Relaxed surfaces of Zn4Ta2O9 (C2/c)

Miller indices refer to the conventional cell with roughly a = 9.7 Å, b = 9.0 Å, c = 16.1 Å, beta = 97.3°. A slab's termination, or an adsorbate's site, needn't be the most stable one. Unless it was free, the lattice is the bulk crystal's, which may come from another functional.

A (100) slab (108 O, 24 Ta and 48 Zn atoms), relaxed in r2SCAN:
180
Lattice="8.9705 0 0 0 16.0366 0 0 0 28.5686" pbc="T T F"
Zn 5.286 2.578 7.949
Zn 3.685 10.596 7.949
O 3.58 3.359 7.965
Zn 3.618 5.236 8.005
O 5.341 6.035 7.999
Zn 5.398 7.927 7.977
O 5.391 11.377 7.965
Zn 5.352 13.254 8.005
O 3.63 14.054 7.999
Zn 3.573 15.945 7.977
O 5.278 0.719 8.092
O 3.693 8.737 8.092
O 6.802 3.627 8.243
O 2.232 6.437 8.229
O 2.168 11.645 8.243
O 6.739 14.455 8.229
O 2.125 1.005 8.336
O 6.845 9.023 8.336
O 8.093 0.962 8.401
O 0.717 3.435 8.365
O 0.877 8.98 8.401
O 8.253 11.454 8.365
O 8.167 6.083 8.493
O 0.804 14.101 8.493
Ta 8.18 2.669 9.244
Ta 0.791 10.687 9.244
Zn 0.829 5.378 9.253
Zn 8.235 7.93 9.271
Zn 8.141 13.396 9.253
Zn 0.736 15.948 9.271
Ta 2.363 2.664 9.37
Ta 6.598 5.457 9.399
Ta 2.391 7.952 9.403
Ta 6.608 10.682 9.37
Ta 2.372 13.476 9.399
Ta 6.579 15.971 9.403
O 2.291 4.411 10.249
O 6.679 12.43 10.249
O 6.684 1.749 10.346
O 2.287 9.767 10.346
O 6.607 7.046 10.409
O 2.363 15.065 10.409
O 0.732 1.97 10.468
O 7.97 4.295 10.469
O 5.243 4.536 10.508
O 0.846 7.262 10.455
O 8.239 9.988 10.468
O 1 12.313 10.469
O 3.728 12.555 10.508
O 8.124 15.28 10.455
O 3.634 1.903 10.575
O 3.658 7.23 10.635
O 5.337 9.922 10.575
O 5.313 15.248 10.635
Zn 3.687 0.07 11.306
Zn 5.312 2.754 11.261
Zn 3.628 5.333 11.324
Zn 5.284 8.088 11.306
Zn 3.659 10.773 11.261
Zn 5.343 13.351 11.324
Zn 0.826 1.907 12.395
Zn 8.092 4.585 12.372
Zn 0.931 7.332 12.385
Zn 8.145 9.926 12.395
Zn 0.879 12.603 12.372
Zn 8.04 15.35 12.385
O 8.131 2.73 13.028
O 0.795 5.42 12.987
O 0.839 10.749 13.028
O 8.175 13.438 12.987
O 0.761 0.093 13.1
O 8.209 8.111 13.1
O 3.563 0.267 13.227
O 5.186 2.667 13.198
O 2.284 2.905 13.243
O 6.747 5.68 13.203
O 5.408 8.285 13.227
O 3.785 10.685 13.198
O 6.687 10.923 13.243
O 2.224 13.698 13.203
O 6.645 0.278 13.321
O 3.65 5.37 13.26
O 2.326 8.296 13.321
O 5.32 13.389 13.26
Ta 3.653 1.957 14.284
Ta 6.949 1.957 14.284
Ta 1.971 4.72 14.29
Zn 5.279 4.703 14.276
Zn 3.691 7.229 14.292
Ta 6.999 7.212 14.279
Ta 2.021 9.975 14.284
Ta 5.318 9.975 14.284
Zn 3.691 12.721 14.276
Ta 6.999 12.738 14.29
Ta 1.971 15.23 14.279
Zn 5.279 15.247 14.292
O 6.645 3.635 15.247
O 2.326 11.654 15.247
O 2.284 1.008 15.326
O 3.563 3.646 15.341
O 5.32 6.561 15.309
O 6.687 9.027 15.326
O 5.408 11.665 15.341
O 3.65 14.58 15.309
O 5.186 1.247 15.371
O 2.224 6.252 15.366
O 3.785 9.265 15.371
O 6.747 14.27 15.366
O 8.131 1.183 15.54
O 0.761 3.82 15.469
O 0.839 9.201 15.54
O 8.209 11.839 15.469
O 8.175 6.511 15.581
O 0.795 14.53 15.581
Zn 0.826 2.006 16.174
Zn 8.04 4.599 16.183
Zn 0.879 7.346 16.197
Zn 8.145 10.024 16.174
Zn 0.931 12.618 16.183
Zn 8.092 15.365 16.197
Zn 5.343 6.598 17.244
Zn 3.628 14.617 17.244
Zn 5.312 1.159 17.308
Zn 3.687 3.844 17.262
Zn 3.659 9.177 17.308
Zn 5.284 11.862 17.262
O 5.313 4.702 17.934
O 3.658 12.72 17.934
O 3.634 2.01 17.993
O 5.337 10.028 17.993
O 0.732 1.944 18.1
O 8.124 4.67 18.114
O 3.728 7.395 18.061
O 1 7.637 18.1
O 8.239 9.962 18.1
O 0.846 12.688 18.114
O 5.243 15.414 18.061
O 7.97 15.655 18.1
O 6.684 2.164 18.223
O 2.363 4.885 18.159
O 2.287 10.182 18.223
O 6.607 12.903 18.159
O 6.679 7.52 18.32
O 2.291 15.538 18.32
Ta 2.363 1.249 19.198
Ta 6.579 3.979 19.166
Ta 2.372 6.474 19.17
Ta 6.608 9.267 19.198
Ta 2.391 11.998 19.166
Ta 6.598 14.493 19.17
Ta 8.18 1.245 19.325
Zn 0.736 4.002 19.297
Zn 8.141 6.554 19.316
Ta 0.791 9.263 19.325
Zn 8.235 12.02 19.297
Zn 0.829 14.572 19.316
O 0.804 5.849 20.075
O 8.167 13.867 20.075
O 0.717 0.478 20.204
O 2.125 2.908 20.232
O 8.093 2.952 20.168
O 8.253 8.496 20.204
O 6.845 10.927 20.232
O 0.877 10.97 20.168
O 6.802 0.286 20.325
O 6.739 5.495 20.34
O 2.168 8.305 20.325
O 2.232 13.513 20.34
O 5.278 3.195 20.476
O 3.693 11.213 20.476
O 3.58 0.555 20.604
Zn 5.286 1.336 20.619
Zn 3.573 4.005 20.591
O 3.63 5.896 20.57
Zn 5.352 6.696 20.563
O 5.391 8.573 20.604
Zn 3.685 9.354 20.619
Zn 5.398 12.023 20.591
O 5.341 13.914 20.57
Zn 3.618 14.714 20.563

A (201) slab (108 O, 24 Ta and 48 Zn atoms), relaxed in r2SCAN:
180
Lattice="8.9705 0 0 -4.4853 17.4229 0 0 0 30.6567" pbc="T T F"
O -2.068 11.117 7.25
O 5.398 13.498 7.941
Zn -3.716 15.309 8.224
O -0.826 13.683 8.259
O 3.547 16.122 8.444
Ta -2.227 12.185 8.593
O 2.244 13.359 8.604
O 0.735 16.048 8.91
O -2.232 16.298 8.914
Zn 8.105 0.498 9
Zn 0.701 12.499 9.122
Zn 3.959 12.724 9.086
O 0.828 1.317 9.267
Ta -0.88 15.041 9.6
O 3.68 1.275 9.698
O 6.74 1.591 9.664
O 5.252 11.454 9.724
Ta 2.345 15.138 9.689
Zn 0.9 3.129 9.82
O -0.717 11.479 9.776
Zn 5.272 0.268 10.218
O -0.796 3.924 10.161
Ta 2.131 0.38 10.424
O 2.353 4.155 10.405
O 5.374 4.093 10.484
Zn -0.795 5.761 10.494
O -2.113 13.988 10.561
O 0.722 14.176 10.605
O 3.763 14.187 10.57
O 0.899 6.549 10.744
Zn 3.76 2.814 10.939
O 2.324 16.527 11.028
O 3.805 6.482 11.108
Ta 6.869 2.764 11.171
O 6.703 6.732 11.165
O -0.898 16.505 11.15
Zn 0.946 8.335 11.35
O -3.65 16.664 11.374
Zn 5.116 11.072 11.54
Zn -3.606 14.707 11.502
Zn -0.875 11.124 11.644
O -0.753 9.114 11.727
O 2.127 1.7 11.804
Ta 2.163 5.474 11.827
Ta 5.298 5.486 11.774
O 2.352 9.46 11.873
O 5.311 1.89 11.994
O 5.379 9.195 12.128
O 8.146 1.784 12.188
Zn 3.665 17.172 12.29
Zn 0.837 13.634 12.42
O 6.762 4.308 12.586
Zn 3.767 8.136 12.63
O 0.785 11.695 12.567
O 0.919 4.398 12.826
O 3.778 4.544 12.777
Ta -2.019 8.141 12.767
O -2.359 11.753 12.801
O 3.659 11.804 12.752
Zn 0.853 2.409 13.029
Zn -0.875 16.211 13.046
O 2.224 6.947 13.152
O -0.813 14.242 13.273
O 5.415 6.819 13.384
Ta 2.069 10.566 13.413
O 5.241 14.124 13.395
O 2.315 14.355 13.472
O -0.751 6.912 13.603
Zn -0.771 4.954 13.673
Zn 5.377 1.405 13.861
O 0.793 16.822 13.942
Zn 5.396 10.38 14.115
Ta -1.989 13.142 14.236
Ta 3.682 13.177 14.155
O 3.653 16.703 14.184
O -2.215 16.985 14.206
O -2.039 9.243 14.321
O 3.648 9.538 14.317
O 0.905 9.483 14.447
Zn 0.969 7.483 14.481
Zn 3.617 3.891 14.588
O 3.685 1.959 14.765
O 0.889 2.089 14.948
O 2.315 11.969 14.935
O 6.774 2.098 15.032
Zn -3.688 15.758 15.009
Ta 1.984 15.813 15.003
O 5.22 12.132 15.099
O -0.799 12.03 15.192
Zn 5.169 6.474 15.26
Zn -0.684 10.078 15.397
O 5.284 4.522 15.465
Zn 8.173 0.794 15.648
O -0.735 4.421 15.558
O -2.288 14.454 15.624
Ta 2.501 0.739 15.654
O 2.17 4.584 15.722
O 3.596 14.464 15.708
O 0.801 14.593 15.892
Zn 0.869 12.662 16.069
O 3.58 7.07 16.21
Zn 3.517 9.069 16.176
O 0.837 7.015 16.339
O 6.525 7.309 16.336
Ta 6.475 3.41 16.421
Ta 0.804 3.376 16.502
Zn -0.91 6.173 16.542
O 2.215 16.991 16.451
O -3.653 17.272 16.472
O -0.793 17.153 16.715
Zn -0.891 15.148 16.795
Zn 5.256 11.598 16.984
O 5.236 9.64 17.054
O 2.171 2.197 17.185
Ta 2.416 5.987 17.244
O 8.215 2.429 17.262
O -0.93 9.733 17.273
O 5.298 2.31 17.384
O 2.261 9.605 17.505
Zn 5.36 0.342 17.611
Zn 3.633 14.143 17.628
O 3.566 12.155 17.831
O 0.827 4.749 17.905
O 6.845 4.8 17.856
Ta 6.505 8.412 17.89
O 0.707 12.009 17.88
Zn 0.718 8.417 18.027
O 3.701 4.857 18.089
O -2.277 12.244 18.071
Zn 3.648 2.919 18.237
Zn -3.665 16.803 18.367
O -0.894 7.357 18.528
O -3.661 14.768 18.469
O -0.826 14.663 18.663
O 2.133 7.093 18.784
Ta 2.322 11.079 18.829
O 5.238 7.438 18.93
Ta -0.813 11.066 18.883
O 2.359 14.852 18.853
Zn 5.36 5.428 19.013
Zn -0.631 5.481 19.117
Zn 8.091 1.846 19.154
Zn 3.539 8.218 19.306
O 3.65 17.312 19.283
O 5.383 0.048 19.506
O -2.218 9.821 19.491
O 0.681 10.07 19.548
Ta -2.384 13.789 19.486
O 2.161 0.025 19.629
Zn 0.726 13.738 19.717
O 3.586 10.003 19.913
O 0.722 2.366 20.087
O 3.763 2.377 20.052
O 6.598 2.565 20.095
Zn 5.28 10.792 20.163
O -0.889 12.46 20.172
Ta 2.354 16.173 20.233
O 2.132 12.397 20.252
Zn -0.786 16.284 20.439
O 5.281 12.628 20.496
Zn 3.586 13.423 20.836
O -0.766 5.099 20.932
O 5.202 5.074 20.881
Ta 2.14 1.414 20.968
O -2.255 14.961 20.992
O 0.805 15.278 20.959
Ta 5.366 1.511 21.056
O 3.657 15.236 21.39
Zn 3.785 4.053 21.535
Zn 0.526 3.829 21.57
O 6.718 0.254 21.743
O 3.75 0.505 21.746
Zn -3.62 16.054 21.657
O 2.241 3.193 22.053
Ta 6.712 4.368 22.064
O 0.939 0.43 22.213
Zn 8.201 1.243 22.433
O 5.312 2.869 22.397
O 8.057 3.055 22.715
O 6.553 5.436 23.407

A (10-1) slab (108 O, 24 Ta and 48 Zn atoms), relaxed in r2SCAN:
180
Lattice="8.9705 0 0 0 17.6367 0 0 0 29.8265" pbc="T T F"
O 6.801 1.02 7.886
O 6.666 9.838 7.886
Zn 5.673 8.336 8.496
Zn 7.793 17.155 8.496
O 7.482 3.626 8.63
O 5.985 12.445 8.63
O 7.226 7.262 8.876
O 4.007 7.66 8.858
O 6.241 16.08 8.876
O 0.49 16.478 8.858
Zn 7.08 5.365 9.036
Zn 6.387 14.184 9.036
O 4.763 2.955 9.217
O 0.991 7.753 9.196
O 8.704 11.773 9.217
O 3.505 16.571 9.196
Ta 6.604 2.161 9.274
Ta 6.863 10.98 9.274
Zn 3.564 1.65 9.84
Zn 0.932 10.468 9.84
O 1.975 0.851 10.191
Ta 2.721 7.585 10.159
O 2.521 9.669 10.191
Ta 1.775 16.403 10.159
Zn 3.984 4.461 10.278
Ta 8.442 7.666 10.339
Zn 0.512 13.279 10.278
Ta 5.025 16.484 10.339
O 7.918 1.246 10.437
O 5.602 5.474 10.403
O 2.512 5.664 10.388
O 5.549 10.064 10.437
O 7.865 14.292 10.403
O 1.984 14.483 10.388
O 5.309 0.793 10.518
O 8.157 9.611 10.518
O 8.341 5.673 10.676
O 5.126 14.491 10.676
Zn 0.659 1.948 10.915
Zn 3.837 10.767 10.915
O 0.964 7.57 11.726
O 3.532 16.389 11.726
O 6.76 3.483 11.815
Zn 0.988 5.408 11.818
O 6.944 7.466 11.802
O 3.796 7.778 11.787
O 6.707 12.301 11.815
Zn 3.508 14.226 11.818
O 6.523 16.285 11.802
O 0.701 16.596 11.787
O 3.654 3.058 11.852
Zn 5.509 8.714 11.927
O 0.842 11.876 11.852
Zn 7.957 17.533 11.927
Ta 6.646 5.479 12.005
Ta 6.821 14.297 12.005
Zn 5.408 2.185 12.118
Zn 8.059 11.004 12.118
O 0.825 3.302 12.181
O 3.671 12.12 12.181
O 2.352 5.18 13.311
O 8.175 5.345 13.309
Zn 3.664 6.609 13.338
Zn 0.914 8.633 13.312
O 2.144 13.998 13.311
O 5.292 14.164 13.309
Zn 0.832 15.428 13.338
Zn 3.582 17.451 13.312
Ta 2.51 3.303 13.377
Zn 8.173 3.326 13.392
O 5.319 5.527 13.364
Ta 1.986 12.122 13.377
Zn 5.293 12.144 13.392
O 8.148 14.345 13.364
O 5.272 0.841 13.457
O 2.177 1.194 13.494
O 8.195 9.66 13.457
O 2.319 10.012 13.494
O 8.243 0.931 13.599
O 5.224 9.75 13.599
O 6.746 2.904 14.688
O 6.721 11.722 14.688
O 3.728 3.196 14.826
Zn 8.072 6.48 14.846
O 0.769 12.014 14.826
Zn 5.395 15.298 14.846
Ta 0.82 0.971 14.895
Ta 6.502 0.971 14.895
O 0.95 2.977 14.856
Zn 5.395 4.281 14.943
O 3.546 7.784 14.933
Ta 3.676 9.79 14.895
Ta 6.965 9.79 14.895
O 3.546 11.795 14.856
Zn 8.072 13.1 14.943
O 0.95 16.603 14.933
O 0.769 7.566 14.963
O 3.728 16.384 14.963
O 6.721 7.857 15.101
O 6.746 16.676 15.101
O 8.243 1.012 16.19
O 5.224 9.83 16.19
O 2.177 0.749 16.295
O 5.272 1.102 16.332
O 2.319 9.568 16.295
O 8.195 9.92 16.332
O 8.148 5.234 16.425
Zn 5.293 7.435 16.397
Ta 1.986 7.458 16.412
O 5.319 14.053 16.425
Ta 2.51 16.276 16.412
Zn 8.173 16.254 16.397
Zn 3.582 2.128 16.477
Zn 0.832 4.152 16.451
O 5.292 5.416 16.48
O 2.144 5.581 16.478
Zn 0.914 10.947 16.477
Zn 3.664 12.97 16.451
O 8.175 14.234 16.48
O 2.352 14.4 16.478
O 3.671 7.459 17.608
O 0.825 16.278 17.608
Zn 8.059 8.576 17.671
Zn 5.408 17.394 17.671
Ta 6.821 5.283 17.784
Ta 6.646 14.101 17.784
Zn 7.957 2.047 17.862
O 0.842 7.704 17.937
Zn 5.509 10.865 17.862
O 3.654 16.522 17.937
O 0.701 2.983 18.002
O 6.523 3.295 17.987
Zn 3.508 5.354 17.971
O 6.707 7.279 17.974
O 3.796 11.802 18.002
O 6.944 12.113 17.987
Zn 0.988 14.172 17.971
O 6.76 16.097 17.974
O 3.532 3.191 18.063
O 0.964 12.009 18.063
Zn 3.837 8.813 18.874
Zn 0.659 17.631 18.874
O 5.126 5.089 19.113
O 8.341 13.907 19.113
O 5.309 1.15 19.271
O 8.157 9.969 19.271
O 7.918 0.697 19.352
O 1.984 5.097 19.401
O 7.865 5.288 19.386
O 5.549 9.516 19.352
O 2.512 13.915 19.401
O 5.602 14.106 19.386
Ta 5.025 3.096 19.45
Zn 0.512 6.3 19.511
Ta 8.442 11.914 19.45
Zn 3.984 15.119 19.511
O 1.975 1.092 19.598
Ta 1.775 3.177 19.63
O 2.521 9.911 19.598
Ta 2.721 11.995 19.63
Zn 3.564 0.293 19.949
Zn 0.932 9.112 19.949
Ta 6.863 8.6 20.515
Ta 6.604 17.418 20.515
O 3.505 3.008 20.593
O 8.704 7.806 20.572
O 0.991 11.827 20.593
O 4.763 16.625 20.572
Zn 6.387 5.396 20.753
Zn 7.08 14.214 20.753
O 0.49 3.102 20.931
O 6.241 3.499 20.913
O 4.007 11.92 20.931
O 7.226 12.318 20.913
O 5.985 7.135 21.159
O 7.482 15.953 21.159
Zn 7.793 2.425 21.293
Zn 5.673 11.243 21.293
O 6.801 0.923 21.903
O 6.666 9.741 21.903
